Relaxed structures: Pm-3m FeCo(110) on Pm-3m BaZrO3(100)

3 cells of FeCo(110) on 2 of BaZrO3(100), with [1-10] along [010]; the film is strained by +4.9% and −1.1% in the plane and −2.1% along its normal. The learned potential PET-MAD placed the film on the substrate, for up to three pairs of terminations. DFT then relaxed up to 6 Å on each side of the interface, with the rest of the substrate held and the rest of the film rigid, and the same atoms of each slab alone.

The strained slab of Pm-3m FeCo(110) alone (18 Co and 18 Fe atoms), relaxed in r2SCAN+rVV10:
36
Lattice="4.1947 0 0 0 8.3894 0 0 0 23.04" pbc="T T F"
Fe 0.012 0.005 6.55
Co 2.11 1.404 6.629
Fe 0.012 2.802 6.551
Co 2.11 4.2 6.629
Fe 0.012 5.598 6.55
Co 2.11 6.996 6.629
Fe 2.112 0.005 8.506
Co 0.015 1.404 8.532
Fe 2.112 2.802 8.506
Co 0.015 4.2 8.532
Fe 2.112 5.598 8.506
Co 0.015 6.996 8.532
Fe 0.01 0.005 10.514
Co 2.107 1.404 10.523
Fe 0.01 2.802 10.514
Co 2.107 4.2 10.523
Fe 0.01 5.598 10.514
Co 2.107 6.996 10.523
Fe 2.11 0.005 12.499
Co 0.012 1.404 12.499
Fe 2.11 2.802 12.499
Co 0.012 4.2 12.499
Fe 2.11 5.598 12.499
Co 0.012 6.996 12.499
Fe 0.012 0.005 14.457
Co 2.11 1.404 14.457
Fe 0.012 2.802 14.457
Co 2.11 4.2 14.457
Fe 0.012 5.598 14.457
Co 2.11 6.996 14.457
Fe 2.11 0.005 16.415
Co 0.012 1.404 16.415
Fe 2.11 2.802 16.415
Co 0.012 4.2 16.415
Fe 2.11 5.598 16.415
Co 0.012 6.996 16.415

The interface (10 Ba, 18 Co, 18 Fe, 30 O and 10 Zr atoms), relaxed in r2SCAN+rVV10:
86
Lattice="4.1947 0 0 0 8.3894 0 0 0 44.8" pbc="T T F"
O 0.002 2.095 6.976
Zr 2.095 2.093 7.004
O 2.101 4.192 6.977
O 0.002 6.289 6.976
Zr 2.095 6.288 7.004
O 2.101 8.387 6.977
Ba 4.193 4.192 8.911
Ba 4.193 8.387 8.911
O 2.1 2.096 8.986
O 2.1 6.29 8.986
O 0.001 2.095 11.097
Zr 2.095 2.096 11.106
O 2.1 4.194 11.098
O 0.001 6.289 11.097
Zr 2.095 6.291 11.106
O 2.1 8.388 11.098
Ba 0 0 13.181
O 2.097 2.097 13.181
Ba 0 4.195 13.181
O 2.097 6.292 13.181
O 2.097 0 15.279
O 0 2.097 15.279
Zr 2.097 2.097 15.279
O 2.097 4.195 15.279
O 0 6.292 15.279
Zr 2.097 6.292 15.279
Ba 0 0 17.376
O 2.097 2.097 17.376
Ba 0 4.195 17.376
O 2.097 6.292 17.376
O 2.097 0 19.474
O 0 2.097 19.474
Zr 2.097 2.097 19.474
O 2.097 4.195 19.474
O 0 6.292 19.474
Zr 2.097 6.292 19.474
Ba 0 4.197 21.538
Ba 0 8.388 21.546
O 2.098 2.042 21.569
O 2.098 6.344 21.57
O 2.098 4.194 23.491
O 0.001 2.082 23.639
O 0.001 6.307 23.643
Zr 2.098 2.117 23.679
Zr 2.098 6.272 23.684
O 2.098 -0.001 23.766
Ba 4.194 0.009 25.564
Ba 0.001 4.196 25.554
O 2.1 2.335 25.774
O 2.1 6.04 25.775
Fe 2.1 2.594 27.804
Fe 2.101 5.772 27.809
Co 0.013 4.178 28.291
Fe 2.106 8.376 28.341
Co 0.007 1.34 28.375
Co 0.007 7.022 28.374
Co 2.107 4.181 30.066
Co 2.107 1.414 30.197
Fe 0.01 2.807 30.156
Fe 0.01 5.553 30.155
Co 2.107 6.946 30.196
Fe 0.009 8.375 30.236
Fe 2.107 2.807 32.125
Fe 2.107 5.553 32.124
Co 0.009 1.397 32.185
Co 0.01 4.18 32.171
Co 0.009 6.963 32.184
Fe 2.107 8.374 32.15
Co 2.108 1.383 34.14
Fe 0.01 2.782 34.14
Co 2.108 4.18 34.14
Fe 0.01 5.578 34.14
Co 2.108 6.976 34.14
Fe 0.01 8.374 34.14
Co 0.01 1.383 36.099
Fe 2.108 2.782 36.099
Co 0.01 4.18 36.099
Fe 2.108 5.578 36.099
Co 0.01 6.976 36.099
Fe 2.108 8.374 36.099
Co 2.108 1.383 38.057
Fe 0.01 2.782 38.057
Co 2.108 4.18 38.057
Fe 0.01 5.578 38.057
Co 2.108 6.976 38.057
Fe 0.01 8.374 38.057
